Relaxed crystal structures

K2PdCl6 (Fm-3m), relaxed in r2SCAN:
{"group": "Fm-3m", "cell": {"a": 9.759}, "sites": [["Pd", "4a", 0, 0, 0], ["K", "8c", 0.25, 0.25, 0.25], ["Cl", "24e", 0.2385, 0, 0]]}

NbOCl2 (C2), relaxed in r2SCAN:
{"group": "C2", "cell": {"a": 13.554, "b": 3.889, "c": 6.722, "beta": 105.16}, "sites": [["Nb", "4c", -0.0001, 0.04, 0.2187], ["O", "4c", -0.0003, 0.5034, 0.2265], ["Cl", "4c", 0.1488, 0.9996, 0.0789], ["Cl", "4c", 0.128, 0.9925, 0.5672]]}

Zn2PdO4 (Imma), relaxed in r2SCAN:
{"group": "Imma", "cell": {"a": 5.881, "b": 6.045, "c": 8.652}, "sites": [["Pd", "4a", 0, 0, 0], ["Zn", "4d", 0.25, 0.25, 0.75], ["Zn", "4e", 0, 0.25, 0.3525], ["O", "8h", 0, 0.9823, 0.2315], ["O", "8i", 0.2284, 0.25, 1.0009]]}

NbOCl2 (P2/c), relaxed in r2SCAN:
{"group": "P2/c", "cell": {"a": 6.721, "b": 3.889, "c": 13.557, "beta": 105.17}, "sites": [["Nb", "4g", 0.2187, 0.2914, 0.2499], ["O", "4g", 0.2267, 0.7548, 0.2497], ["Cl", "4g", 0.0789, 0.2511, 0.3987], ["Cl", "4g", 0.5672, 0.244, 0.378]]}

NbOCl2 (C2/c), relaxed in r2SCAN:
{"group": "C2/c", "cell": {"a": 13.559, "b": 3.888, "c": 13.442, "beta": 105.16}, "sites": [["Nb", "8f", -0.0001, 0.0472, 0.3593], ["O", "8f", -0.0004, 0.5108, 0.3634], ["Cl", "8f", 0.1487, 0.0073, 0.2894], ["Cl", "8f", 0.128, -0.0003, 0.5336]]}
